Relaxed structures from a DFT study of interstitial O in amorphous In-Ga oxide (In:Ga = 1:5)

They can include metastable forms and reference structures, such as a clean host or a free molecule. Learned potentials proposed many of the starting structures, and made any amorphous part.

A periodic cell (Ga60In12O109), relaxed in r2SCAN:
181
Lattice="12.9408 0 0 0 12.9408 0 0 0 12.9408" pbc="T T T"
Ga 6.019 5.431 0.171
In 12.176 8.161 0.224
O 9.537 12.303 0.172
Ga 10.022 1.159 0.336
O 8.348 2.057 0.264
O 6.039 8.567 0.274
O 5.754 1.971 0.376
O 2.862 2.252 0.442
Ga 5.109 10.27 0.448
Ga 7.869 8.308 0.473
O 8.578 9.959 0.662
Ga 9.153 3.88 0.769
O 7.313 4.309 0.823
In 2.743 0.238 0.879
O 6.504 11.522 0.909
O 10.364 5.351 1.01
O 1.119 8.503 0.968
Ga 5.641 0.196 1.106
O 11.727 0.545 1.117
O 0.181 3.374 1.178
O 0.062 6.169 1.191
O 10.448 2.684 1.363
O 11.798 10.835 1.427
O 10.622 8.233 1.546
O 1.403 11.832 1.523
Ga 1.962 3.395 1.583
Ga 1.949 6.816 1.551
O 2.782 5.056 1.693
Ga 6.838 2.66 1.82
O 5.463 6.083 1.849
O 8.075 7.117 1.841
In 2.253 9.975 1.872
Ga 12.076 2.155 2.126
In 9.958 10.145 2.203
O 4.421 10.454 2.243
Ga 12.697 12.34 2.27
O 4.257 0.21 2.389
O 6.983 0.835 2.397
O 10.522 5.545 2.44
O 3.099 8.05 2.731
O 0.614 1.125 2.801
Ga 4.327 4.925 2.76
O 5.208 3.254 2.91
Ga 9.72 7.284 2.942
O 8.254 3.224 2.975
Ga 12.336 5.982 2.996
Ga 6.7 6.918 3.043
O 2.132 3.173 3.426
O 9.664 11.882 3.402
O 1.227 6.513 3.495
Ga 7.954 12.688 3.515
Ga 4.422 9.089 3.568
Ga 4.892 11.974 3.727
O 6.124 8.485 3.799
O 9.177 8.963 3.771
O 1.271 9.719 3.799
O 11.231 2.164 3.901
O 11.395 7.261 4.025
O 6.716 11.424 3.966
Ga 9.432 2.324 4.132
O 12.395 11.858 4.082
O 12.728 4.534 4.154
Ga 1.562 1.593 4.34
O 8.575 6.313 4.26
Ga 1.679 4.796 4.412
O 3.511 5.229 4.401
O 6.033 5.8 4.429
Ga 1.836 8.048 4.415
Ga 4.72 2.292 4.463
In 7.492 4.382 4.567
O 4.11 10.585 4.686
O 8.511 0.9 4.907
In 7.54 9.704 4.886
Ga 1.018 11.221 4.876
O 2.042 12.809 4.935
O 4.85 0.492 4.97
Ga 10.761 11.515 4.989
Ga 12.106 3.153 5.212
O 3.511 8.226 5.317
O 9.223 3.653 5.395
O 6.153 2.976 5.453
Ga 11.842 8.229 5.48
O 3.185 2.249 5.58
In 4.533 6.461 5.682
O 0.667 2.293 5.821
Ga 8.91 6.906 5.933
O 11.624 10.022 5.859
O 9.044 10.892 5.931
O 0.592 7.6 5.95
Ga 3.329 0.378 6.226
O 1.582 4.858 6.331
O 7.542 8.045 6.349
Ga 3.732 10.013 6.418
O 1.755 10.497 6.363
O 10.686 12.855 6.384
Ga 8.75 12.656 6.503
Ga 6.733 1.777 6.68
O 10.406 7.779 6.706
O 6.912 12.871 6.651
O 11.341 3.379 6.832
O 5.819 9.976 6.909
Ga 2.052 3.058 7.098
Ga 0.706 6.208 7.24
O 3.965 11.846 7.161
Ga 9.521 3.757 7.259
O 9.113 5.616 7.263
Ga 5.731 11.772 7.542
In 10.382 9.738 7.647
O 8.047 2.697 7.667
O 4.417 6.499 7.688
O 2.586 1.17 7.908
Ga 6.968 8.884 7.89
O 3.686 3.535 8.018
O 3.159 9.112 7.984
Ga 1.5 9.944 8.061
O 5.722 1.796 8.238
O 12.037 6.099 8.318
Ga 10.861 12.843 8.25
Ga 10.234 6.588 8.432
O 8.399 9.909 8.437
O 8.984 12.804 8.44
Ga 12.06 3.032 8.52
O 0.902 3.411 8.641
O 12.898 9.162 8.625
Ga 4.508 4.952 8.732
O 1.594 6.781 8.751
O 11.126 11.184 8.945
O 11.863 1.199 8.999
Ga 3.299 7.495 8.962
O 10.4 3.684 9.06
O 6.347 4.713 9.069
Ga 4.108 1.941 9.151
Ga 6.897 2.9 9.221
O 6.531 7.822 9.34
O 1.4 11.368 9.285
O 6.282 11.704 9.258
Ga 2.159 0.064 9.437
O 10.486 8.268 9.441
Ga 8.095 11.503 9.43
In 12.811 7.404 9.841
O 3.956 0.15 9.897
O 9.022 6.038 9.854
Ga 7.174 6.142 9.914
O 3.859 5.937 10.115
In 12.653 10.545 10.3
O 8.144 2.608 10.504
Ga 1.376 3.117 10.497
O 3.545 8.483 10.536
O 1.201 1.142 10.611
O 3.231 2.873 10.573
Ga 9.916 2.997 10.674
O 5.659 2.341 10.768
Ga 12.281 1.1 10.904
Ga 9.68 9.154 10.91
Ga 5.272 12.203 10.916
O 12.439 3.106 11.017
O 8.606 10.654 10.98
In 5.516 8.406 11.154
O 0.665 8.739 11.29
O 10.513 1.441 11.477
Ga 9.843 6.176 11.532
O 5.579 10.469 11.514
O 12.301 12.238 11.503
O 7.049 12.842 11.513
O 1.475 4.672 11.62
O 6.518 6.421 11.634
O 11.697 6.541 11.569
Ga 3.127 5.461 11.74
Ga 7.127 1.729 11.826
O 11.188 9.785 11.834
O 9.837 4.371 11.932
O 8.972 7.766 11.957
Ga 2.39 8.617 12.034
Ga 4.326 2.666 12.133
O 4.525 4.494 12.529
In 12.462 4.679 12.605
Ga 7.916 11.461 12.607
O 4.374 12.739 12.601
O 2.83 6.952 12.763
Ga 11.194 11.518 12.768
O 3.251 9.957 12.93

A periodic cell (Ga60In12O109), relaxed in HSE06:
181
Lattice="12.9408 0 0 0 12.9408 0 0 0 12.9408" pbc="T T T"
O 9.55 12.308 0.148
Ga 6.032 5.427 0.182
In 12.191 8.152 0.212
O 6.052 8.578 0.244
Ga 10.026 1.161 0.334
O 8.351 2.056 0.26
O 5.753 1.958 0.395
Ga 5.102 10.269 0.432
O 2.87 2.238 0.461
Ga 7.874 8.315 0.468
Ga 9.157 3.879 0.745
O 8.6 9.958 0.654
O 7.321 4.296 0.829
In 2.78 0.228 0.895
O 6.511 11.498 0.893
O 10.366 5.344 1.013
O 1.113 8.5 0.979
Ga 5.665 0.176 1.104
O 11.724 0.554 1.126
O 0.179 3.371 1.178
O 0.068 6.162 1.188
O 10.427 2.68 1.376
O 11.802 10.854 1.416
O 10.651 8.235 1.538
Ga 1.958 3.383 1.59
Ga 1.949 6.816 1.554
O 1.426 11.85 1.55
O 2.778 5.046 1.699
Ga 6.846 2.647 1.825
O 8.074 7.133 1.839
O 5.491 6.057 1.877
In 2.251 9.973 1.861
Ga 12.06 2.164 2.13
In 9.981 10.138 2.186
O 4.414 10.438 2.23
Ga 12.703 12.351 2.27
O 4.288 0.186 2.389
O 7.017 0.814 2.376
O 10.528 5.557 2.41
O 3.098 8.049 2.729
O 0.582 1.135 2.828
Ga 4.323 4.911 2.756
O 5.208 3.247 2.935
Ga 9.724 7.284 2.924
O 8.22 3.215 3.01
Ga 12.335 5.985 2.989
Ga 6.724 6.907 3.072
O 2.12 3.171 3.432
O 9.666 11.852 3.398
O 1.228 6.516 3.492
Ga 7.969 12.677 3.511
Ga 4.428 9.084 3.555
O 9.188 8.964 3.743
Ga 4.901 11.967 3.739
O 6.132 8.487 3.785
O 1.296 9.727 3.794
O 11.212 2.201 3.907
O 11.387 7.253 4.019
O 6.724 11.425 3.972
O 12.4 11.838 4.077
Ga 9.417 2.335 4.151
O 12.728 4.547 4.155
O 8.56 6.317 4.249
Ga 1.544 1.6 4.352
Ga 1.677 4.801 4.408
O 3.511 5.226 4.395
Ga 1.84 8.054 4.404
Ga 4.716 2.288 4.484
O 6.044 5.817 4.481
In 7.46 4.369 4.583
O 4.124 10.571 4.684
In 7.564 9.698 4.847
O 8.53 0.881 4.897
Ga 1.028 11.22 4.871
O 2.023 12.82 4.949
O 4.827 0.487 4.97
Ga 10.763 11.512 4.981
Ga 12.101 3.174 5.213
O 3.509 8.217 5.311
O 9.182 3.653 5.417
O 6.143 2.963 5.478
Ga 11.826 8.222 5.474
O 3.175 2.249 5.589
In 4.507 6.454 5.683
O 0.66 2.314 5.826
Ga 8.896 6.905 5.925
O 0.578 7.602 5.935
O 11.594 10.009 5.852
O 9.028 10.892 5.92
Ga 3.317 0.378 6.228
O 1.575 4.87 6.326
O 7.552 8.075 6.333
Ga 3.74 10.011 6.419
O 1.757 10.497 6.362
O 10.68 12.84 6.376
Ga 8.741 12.651 6.492
Ga 6.726 1.794 6.727
O 10.39 7.783 6.697
O 6.907 12.895 6.667
O 11.324 3.386 6.828
O 5.791 9.977 6.941
Ga 2.047 3.072 7.096
Ga 0.701 6.225 7.231
O 3.966 11.85 7.154
Ga 9.508 3.771 7.273
O 9.113 5.631 7.263
Ga 5.728 11.775 7.545
In 10.348 9.745 7.625
O 8.034 2.72 7.696
O 4.41 6.489 7.683
O 2.593 1.166 7.919
Ga 6.959 8.885 7.88
O 3.67 3.543 8.027
O 3.156 9.106 7.979
Ga 1.512 9.952 8.062
Ga 10.862 12.832 8.235
O 5.711 1.823 8.273
O 12.036 6.13 8.311
Ga 10.233 6.611 8.425
O 8.384 9.913 8.425
O 8.991 12.784 8.425
Ga 12.052 3.02 8.505
O 0.891 3.399 8.636
O 12.926 9.163 8.646
Ga 4.511 4.951 8.734
O 1.589 6.785 8.742
O 11.141 11.171 8.908
O 11.843 1.197 8.993
Ga 3.294 7.487 8.956
Ga 4.082 1.941 9.144
O 10.406 3.682 9.062
O 6.344 4.724 9.09
Ga 6.887 2.916 9.258
O 6.537 7.826 9.338
O 1.404 11.368 9.289
O 6.288 11.733 9.258
Ga 2.163 0.059 9.446
O 10.477 8.286 9.429
Ga 8.092 11.499 9.422
In 12.819 7.41 9.835
O 3.955 0.156 9.913
O 9.027 6.055 9.851
Ga 7.18 6.153 9.923
O 3.841 5.924 10.108
In 12.649 10.546 10.285
O 8.155 2.575 10.501
Ga 1.379 3.114 10.489
O 3.552 8.457 10.536
O 1.194 1.145 10.595
O 3.236 2.858 10.583
Ga 9.914 3.001 10.673
O 5.676 2.368 10.806
Ga 12.282 1.106 10.894
Ga 9.688 9.157 10.911
Ga 5.273 12.202 10.92
O 12.454 3.112 11.027
O 8.603 10.65 10.97
In 5.52 8.411 11.14
O 0.663 8.726 11.297
O 10.53 1.462 11.487
Ga 9.857 6.179 11.524
O 5.551 10.462 11.493
O 12.296 12.238 11.481
O 7.039 12.839 11.532
O 1.493 4.662 11.617
O 6.515 6.418 11.638
O 11.709 6.536 11.564
Ga 3.135 5.462 11.742
Ga 7.131 1.723 11.835
O 11.198 9.79 11.821
O 9.814 4.378 11.921
O 8.986 7.766 11.956
Ga 2.392 8.607 12.026
Ga 4.333 2.674 12.147
O 4.529 4.502 12.542
In 12.505 4.681 12.597
Ga 7.931 11.459 12.604
O 4.382 12.71 12.617
O 2.814 6.945 12.763
Ga 11.203 11.522 12.755
O 3.241 9.944 12.926

A periodic cell (Ga60In12O109, charge -1, net moment 1 μB), relaxed in r2SCAN:
181
Lattice="12.9408 0 0 0 12.9408 0 0 0 12.9408" pbc="T T T"
Ga 6.155 5.325 0.102
O 9.596 12.314 0.087
In 12.228 8.185 0.157
O 6.096 8.599 0.204
Ga 10.046 1.2 0.368
O 8.299 1.775 0.425
O 5.814 2.008 0.389
O 2.888 2.232 0.391
Ga 7.927 8.336 0.389
Ga 5.157 10.265 0.417
O 8.564 10.003 0.659
In 2.736 0.212 0.784
O 7.543 4.301 0.825
O 6.497 11.6 0.832
O 1.153 8.462 0.947
Ga 5.634 0.259 1.107
O 0.23 3.343 1.107
O 0.021 6.108 1.104
O 11.692 0.582 1.168
O 10.515 2.795 1.316
Ga 9.385 4.236 1.327
O 11.836 10.832 1.34
O 10.626 8.198 1.417
Ga 2.016 3.391 1.535
Ga 1.966 6.766 1.531
O 1.415 11.801 1.466
O 2.856 5.035 1.648
O 5.48 6.069 1.663
O 8.12 7.08 1.693
Ga 7.039 2.599 1.76
In 2.293 9.941 1.857
Ga 12.113 2.186 2.134
In 10.021 10.113 2.134
O 10.409 5.483 2.201
O 4.496 10.375 2.227
Ga 12.714 12.338 2.227
O 4.214 0.119 2.316
O 6.894 0.841 2.528
O 3.124 8.001 2.691
O 0.633 1.104 2.768
Ga 4.42 4.91 2.762
O 5.229 3.191 2.858
Ga 12.221 5.849 2.864
Ga 6.743 6.865 2.878
Ga 9.733 7.195 2.855
O 8.376 3.238 2.991
O 2.091 3.181 3.38
O 1.194 6.472 3.398
O 9.673 11.843 3.351
Ga 7.965 12.654 3.501
O 9.226 8.917 3.644
Ga 4.454 8.982 3.569
Ga 4.906 11.864 3.645
O 6.168 8.376 3.763
O 1.312 9.663 3.752
O 11.255 2.161 3.915
O 11.39 7.191 3.886
O 6.747 11.355 3.91
O 5.927 5.63 4.026
O 12.402 11.799 4.018
O 12.691 4.497 4.099
Ga 9.467 2.292 4.215
O 8.497 6.31 4.177
Ga 1.589 1.583 4.298
Ga 1.672 4.807 4.343
Ga 4.79 2.153 4.355
O 3.497 5.244 4.382
Ga 1.856 7.97 4.376
In 7.441 4.33 4.631
O 4.134 10.496 4.653
In 7.628 9.653 4.752
Ga 1.021 11.159 4.823
O 4.837 0.361 4.882
O 8.557 0.838 4.9
Ga 10.774 11.479 4.939
O 2.006 12.765 4.886
Ga 12.124 3.156 5.245
O 3.557 8.121 5.287
O 6.206 2.795 5.382
Ga 11.758 8.115 5.402
O 3.219 2.174 5.475
O 9.2 3.596 5.47
In 4.689 6.357 5.668
O 0.691 2.268 5.79
O 11.596 9.936 5.761
O 0.553 7.544 5.868
O 9.06 10.877 5.878
Ga 8.587 6.728 5.965
Ga 3.326 0.32 6.133
O 6.732 5.687 6.207
O 1.529 4.819 6.267
O 7.669 8.249 6.342
O 1.763 10.429 6.301
O 10.712 12.813 6.35
Ga 3.756 9.937 6.389
Ga 8.761 12.622 6.49
O 10.338 7.706 6.625
O 6.917 12.858 6.648
Ga 6.781 1.773 6.746
O 11.361 3.348 6.886
Ga 2.057 3.048 7.03
O 5.741 9.954 6.951
O 3.933 11.82 7.113
Ga 0.718 6.195 7.19
Ga 9.54 3.724 7.335
O 9.144 5.566 7.305
In 10.303 9.705 7.524
Ga 5.697 11.762 7.506
O 4.365 6.493 7.675
O 2.592 1.167 7.841
O 8.086 2.652 7.784
O 3.702 3.539 7.923
Ga 6.968 8.941 7.886
O 3.155 9.098 7.975
Ga 1.515 9.94 8.013
Ga 10.888 12.82 8.212
O 5.756 1.826 8.265
O 12.07 6.096 8.285
Ga 10.282 6.62 8.331
O 8.381 9.987 8.433
O 9.008 12.828 8.416
Ga 12.083 3.049 8.604
O 0.948 3.39 8.604
O 12.929 9.15 8.59
Ga 4.529 4.944 8.688
O 1.613 6.754 8.708
Ga 3.314 7.469 8.938
O 11.12 11.135 8.854
O 11.88 1.176 8.982
Ga 4.088 1.917 9.019
O 6.355 4.698 9.094
O 10.422 3.689 9.15
O 1.381 11.391 9.205
O 6.265 11.724 9.217
Ga 6.93 2.905 9.331
O 6.596 7.816 9.313
O 10.466 8.281 9.34
Ga 2.161 0.068 9.384
Ga 8.077 11.58 9.443
O 3.96 0.131 9.804
O 9.084 5.995 9.849
In 12.871 7.42 9.791
Ga 7.231 6.122 9.894
O 3.871 5.9 10.096
In 12.655 10.556 10.223
Ga 1.47 3.091 10.436
O 3.324 2.827 10.495
O 3.589 8.457 10.516
O 1.226 1.141 10.594
O 8.175 2.897 10.722
O 5.763 2.234 10.778
Ga 9.693 9.195 10.785
Ga 12.283 1.121 10.866
O 12.49 3.134 10.888
Ga 9.976 3.194 10.862
Ga 5.296 12.248 10.86
O 8.608 10.663 10.953
In 5.566 8.42 11.103
O 0.719 8.784 11.256
O 12.3 12.261 11.442
O 7.15 12.835 11.386
O 10.557 1.566 11.533
Ga 9.935 6.26 11.461
O 11.785 6.622 11.491
O 5.55 10.504 11.475
O 1.579 4.594 11.605
O 6.596 6.408 11.611
Ga 3.225 5.422 11.747
O 11.206 9.795 11.736
Ga 7.221 1.706 11.868
O 9.02 7.821 11.872
Ga 2.433 8.606 12.011
Ga 4.385 2.568 12.087
O 10.168 4.582 12.237
O 4.639 4.414 12.447
In 12.556 4.651 12.498
O 4.407 12.922 12.488
Ga 7.958 11.506 12.577
O 2.822 6.92 12.723
Ga 11.201 11.497 12.683
O 3.282 9.963 12.915

A periodic cell (Ga60In12O109, charge -1, net moment 1 μB), relaxed in HSE06:
181
Lattice="12.9408 0 0 0 12.9408 0 0 0 12.9408" pbc="T T T"
Ga 6.158 5.328 0.102
In 12.237 8.163 0.148
O 9.605 12.319 0.06
O 6.114 8.611 0.178
Ga 10.051 1.203 0.357
O 8.303 1.777 0.419
O 5.811 1.993 0.398
O 2.899 2.219 0.409
Ga 7.936 8.339 0.386
Ga 5.153 10.264 0.408
O 8.596 9.998 0.64
In 2.77 0.205 0.809
O 7.547 4.296 0.817
O 6.512 11.575 0.823
O 1.138 8.45 0.965
Ga 5.657 0.237 1.104
O 0.234 3.333 1.11
O 0.014 6.089 1.102
O 11.681 0.585 1.181
O 10.511 2.799 1.31
Ga 9.378 4.231 1.339
O 11.834 10.85 1.334
O 10.651 8.195 1.416
Ga 2.017 3.385 1.542
Ga 1.96 6.761 1.533
O 1.434 11.816 1.486
O 2.854 5.03 1.662
O 5.494 6.052 1.668
O 8.114 7.094 1.699
Ga 7.046 2.587 1.754
In 2.285 9.934 1.841
Ga 12.102 2.187 2.136
In 10.038 10.102 2.12
O 10.399 5.484 2.2
O 4.482 10.376 2.217
Ga 12.717 12.343 2.23
O 4.246 0.111 2.321
O 6.927 0.823 2.508
O 3.122 8.003 2.689
O 0.605 1.107 2.794
Ga 4.426 4.912 2.771
Ga 9.729 7.192 2.847
O 5.235 3.196 2.885
Ga 12.215 5.851 2.861
Ga 6.734 6.867 2.882
O 8.362 3.245 2.996
O 9.675 11.812 3.347
O 2.081 3.177 3.385
O 1.194 6.476 3.397
Ga 7.98 12.641 3.496
O 9.23 8.915 3.623
Ga 4.451 8.991 3.557
O 6.17 8.397 3.732
Ga 4.914 11.866 3.656
O 1.339 9.675 3.751
O 11.235 2.196 3.915
O 11.381 7.184 3.887
O 6.753 11.357 3.917
O 12.408 11.78 4.017
O 12.69 4.508 4.098
O 5.918 5.655 4.053
Ga 9.45 2.304 4.226
O 8.491 6.307 4.184
Ga 1.576 1.588 4.309
Ga 1.668 4.809 4.34
Ga 4.788 2.164 4.379
O 3.492 5.238 4.385
Ga 1.861 7.976 4.362
In 7.419 4.336 4.628
In 7.642 9.647 4.723
O 4.147 10.494 4.654
Ga 1.036 11.165 4.818
O 4.824 0.37 4.883
O 8.573 0.824 4.885
Ga 10.775 11.472 4.933
O 2.001 12.778 4.898
Ga 12.121 3.169 5.241
O 3.555 8.122 5.278
O 6.209 2.796 5.401
Ga 11.752 8.113 5.397
O 3.212 2.18 5.487
O 9.158 3.595 5.481
In 4.659 6.357 5.666
O 0.685 2.283 5.793
O 11.571 9.926 5.759
O 0.544 7.548 5.856
O 9.047 10.876 5.865
Ga 8.609 6.743 5.959
Ga 3.323 0.326 6.137
O 6.719 5.69 6.22
O 1.519 4.827 6.266
O 7.654 8.249 6.316
O 1.764 10.441 6.305
O 10.707 12.797 6.34
Ga 3.759 9.946 6.391
Ga 8.754 12.615 6.476
O 10.328 7.714 6.62
O 6.916 12.881 6.662
Ga 6.779 1.791 6.778
O 11.344 3.352 6.874
Ga 2.054 3.057 7.032
O 5.728 9.958 6.975
O 3.943 11.828 7.107
Ga 0.714 6.21 7.181
Ga 9.53 3.738 7.338
O 9.151 5.58 7.303
In 10.29 9.71 7.516
Ga 5.703 11.765 7.508
O 4.359 6.483 7.67
O 8.082 2.668 7.806
O 2.601 1.162 7.851
O 3.688 3.542 7.937
Ga 6.967 8.934 7.868
O 3.151 9.094 7.968
Ga 1.522 9.948 8.016
Ga 10.889 12.809 8.196
O 5.751 1.857 8.289
O 12.071 6.128 8.28
Ga 10.283 6.634 8.332
O 8.373 9.985 8.407
O 9.014 12.808 8.4
Ga 12.075 3.034 8.584
O 0.936 3.377 8.6
O 0.007 9.155 8.61
Ga 4.528 4.943 8.69
O 1.609 6.764 8.697
O 11.136 11.128 8.829
Ga 3.312 7.463 8.929
O 11.862 1.172 8.972
Ga 4.079 1.92 9.027
O 10.431 3.689 9.146
O 6.352 4.712 9.106
O 1.39 11.388 9.213
O 6.276 11.745 9.217
O 6.604 7.823 9.31
O 10.449 8.296 9.329
Ga 2.17 0.063 9.389
Ga 6.928 2.924 9.352
Ga 8.081 11.564 9.424
O 3.963 0.137 9.822
O 9.086 6.005 9.848
In 12.884 7.425 9.79
Ga 7.235 6.133 9.898
O 3.844 5.885 10.086
In 12.656 10.559 10.216
Ga 1.464 3.083 10.43
O 3.319 2.815 10.508
O 3.606 8.431 10.512
O 1.218 1.138 10.572
O 8.185 2.885 10.722
O 5.769 2.26 10.804
Ga 9.703 9.193 10.795
Ga 12.281 1.12 10.852
O 12.496 3.125 10.895
Ga 9.985 3.195 10.857
O 8.606 10.656 10.937
Ga 5.3 12.244 10.868
In 5.576 8.431 11.09
O 0.727 8.777 11.259
O 12.298 12.26 11.427
O 7.136 12.836 11.405
O 10.567 1.573 11.531
Ga 9.953 6.259 11.451
O 11.797 6.632 11.481
O 5.531 10.497 11.461
O 1.576 4.58 11.605
O 6.591 6.409 11.608
Ga 3.214 5.418 11.741
O 11.219 9.798 11.727
Ga 7.223 1.705 11.871
O 9.035 7.814 11.875
Ga 2.441 8.591 11.995
Ga 4.388 2.587 12.099
O 10.192 4.584 12.218
O 4.634 4.427 12.449
In 12.564 4.632 12.499
O 4.414 12.869 12.515
Ga 7.971 11.503 12.568
O 2.796 6.907 12.718
Ga 11.208 11.499 12.675
O 3.279 9.934 12.915

A periodic cell (Ga60In12O109, charge -2), relaxed in r2SCAN:
181
Lattice="12.9408 0 0 0 12.9408 0 0 0 12.9408" pbc="T T T"
Ga 6.143 5.332 0.057
O 9.597 12.332 0.085
In 12.22 8.173 0.173
O 6.134 8.618 0.192
Ga 10.034 1.222 0.369
O 8.28 1.769 0.443
O 5.802 1.993 0.379
O 2.882 2.222 0.385
Ga 7.961 8.336 0.396
Ga 5.163 10.258 0.412
O 8.591 10.008 0.666
In 2.738 0.202 0.771
O 7.515 4.305 0.828
O 6.503 11.595 0.827
O 1.146 8.46 0.961
Ga 5.632 0.249 1.102
O 0.227 3.337 1.097
O 0.002 6.104 1.117
O 11.677 0.604 1.173
O 10.504 2.83 1.302
O 11.841 10.852 1.346
Ga 9.334 4.239 1.418
Ga 2.01 3.379 1.539
O 5.417 6.134 1.536
Ga 1.953 6.757 1.531
O 10.635 8.186 1.455
O 1.418 11.799 1.466
O 2.842 5.026 1.64
O 8.13 7.08 1.697
Ga 6.987 2.606 1.774
In 2.293 9.933 1.873
Ga 12.094 2.208 2.137
In 10.044 10.104 2.147
O 4.517 10.353 2.23
Ga 12.718 12.359 2.221
O 4.211 0.093 2.305
O 10.387 5.483 2.259
O 6.88 0.829 2.533
Ga 4.43 4.924 2.728
O 3.127 7.996 2.692
O 0.62 1.119 2.765
O 5.187 3.146 2.814
Ga 6.695 6.838 2.801
Ga 12.213 5.868 2.887
Ga 9.705 7.187 2.937
O 8.342 3.253 2.991
O 9.676 11.847 3.343
O 2.086 3.168 3.383
O 1.194 6.472 3.398
Ga 7.965 12.645 3.497
Ga 4.468 8.955 3.581
Ga 4.917 11.834 3.632
O 9.236 8.932 3.656
O 6.177 8.334 3.781
O 1.314 9.647 3.769
O 11.224 2.191 3.911
O 5.879 5.562 3.851
O 11.394 7.2 3.929
O 6.762 11.333 3.914
O 12.403 11.832 4.002
O 12.699 4.493 4.092
Ga 9.433 2.319 4.223
O 8.429 6.324 4.198
Ga 1.575 1.567 4.304
Ga 4.761 2.115 4.321
Ga 1.686 4.805 4.346
O 3.496 5.244 4.381
Ga 1.89 7.951 4.388
O 4.143 10.479 4.65
In 7.337 4.345 4.667
In 7.642 9.625 4.772
O 4.814 0.327 4.862
O 8.56 0.832 4.889
Ga 0.97 11.124 4.852
Ga 10.781 11.502 4.926
O 1.97 12.743 4.901
Ga 12.121 3.165 5.242
O 3.602 8.099 5.285
O 6.172 2.742 5.356
Ga 11.809 8.15 5.426
O 3.205 2.143 5.467
O 9.125 3.595 5.48
In 4.798 6.314 5.636
O 11.683 10.003 5.723
O 0.675 2.258 5.792
O 0.603 7.545 5.875
O 9.086 10.883 5.884
Ga 8.255 6.568 6.028
Ga 3.312 0.287 6.122
O 1.51 4.801 6.271
O 6.679 5.607 6.315
O 1.784 10.419 6.312
O 10.715 12.836 6.348
O 7.776 8.268 6.395
Ga 3.774 9.912 6.38
Ga 8.767 12.629 6.485
O 6.925 12.869 6.643
Ga 6.779 1.786 6.748
O 10.518 7.829 6.736
O 11.341 3.339 6.875
O 5.794 9.959 6.921
Ga 2.051 3.04 7.026
O 3.947 11.805 7.11
O 9.262 5.602 7.242
Ga 0.739 6.195 7.204
Ga 9.527 3.751 7.328
In 10.367 9.752 7.534
Ga 5.713 11.762 7.492
O 4.313 6.481 7.643
O 2.586 1.155 7.839
O 8.077 2.666 7.793
O 3.699 3.528 7.914
Ga 7.011 8.969 7.902
O 3.198 9.113 7.991
Ga 1.553 9.948 8.033
Ga 10.891 12.85 8.209
O 5.756 1.817 8.266
O 12.104 6.062 8.31
Ga 10.34 6.684 8.27
O 9.012 12.839 8.416
O 8.432 9.995 8.465
Ga 12.073 3.073 8.598
O 0.945 3.383 8.601
O 0.011 9.181 8.595
Ga 4.539 4.951 8.651
O 1.613 6.789 8.719
Ga 3.328 7.462 8.934
O 11.15 11.174 8.866
O 11.886 1.194 8.982
Ga 4.084 1.917 9.004
O 10.406 3.685 9.143
O 6.334 4.681 9.147
O 1.409 11.392 9.231
O 6.278 11.708 9.207
Ga 6.923 2.901 9.341
O 6.589 7.827 9.295
Ga 2.166 0.077 9.395
O 10.539 8.281 9.411
Ga 8.091 11.591 9.457
O 3.968 0.129 9.797
O 9.085 6.029 9.797
In 12.858 7.444 9.793
Ga 7.236 6.128 9.859
O 3.862 5.885 10.078
In 12.672 10.567 10.242
Ga 1.463 3.091 10.434
O 3.316 2.811 10.486
O 3.6 8.443 10.524
O 1.224 1.141 10.603
O 8.169 2.892 10.731
O 5.76 2.208 10.779
Ga 9.712 9.203 10.802
Ga 5.303 12.244 10.849
Ga 12.276 1.134 10.868
O 12.484 3.134 10.883
Ga 9.971 3.206 10.862
O 8.618 10.667 10.967
In 5.581 8.415 11.1
O 0.725 8.802 11.261
Ga 9.947 6.266 11.409
O 7.158 12.828 11.379
O 10.547 1.573 11.532
O 11.801 6.628 11.502
O 5.538 10.501 11.465
O 12.303 12.278 11.453
O 1.57 4.584 11.606
O 6.605 6.418 11.578
Ga 3.215 5.418 11.73
O 11.216 9.813 11.759
Ga 7.22 1.7 11.875
O 9.038 7.82 11.875
Ga 2.436 8.602 12.009
Ga 4.378 2.56 12.074
O 10.181 4.597 12.197
O 4.631 4.402 12.414
In 12.535 4.653 12.499
O 4.407 12.9 12.482
Ga 7.971 11.505 12.585
O 2.787 6.907 12.712
Ga 11.2 11.512 12.692
O 3.285 9.95 12.93
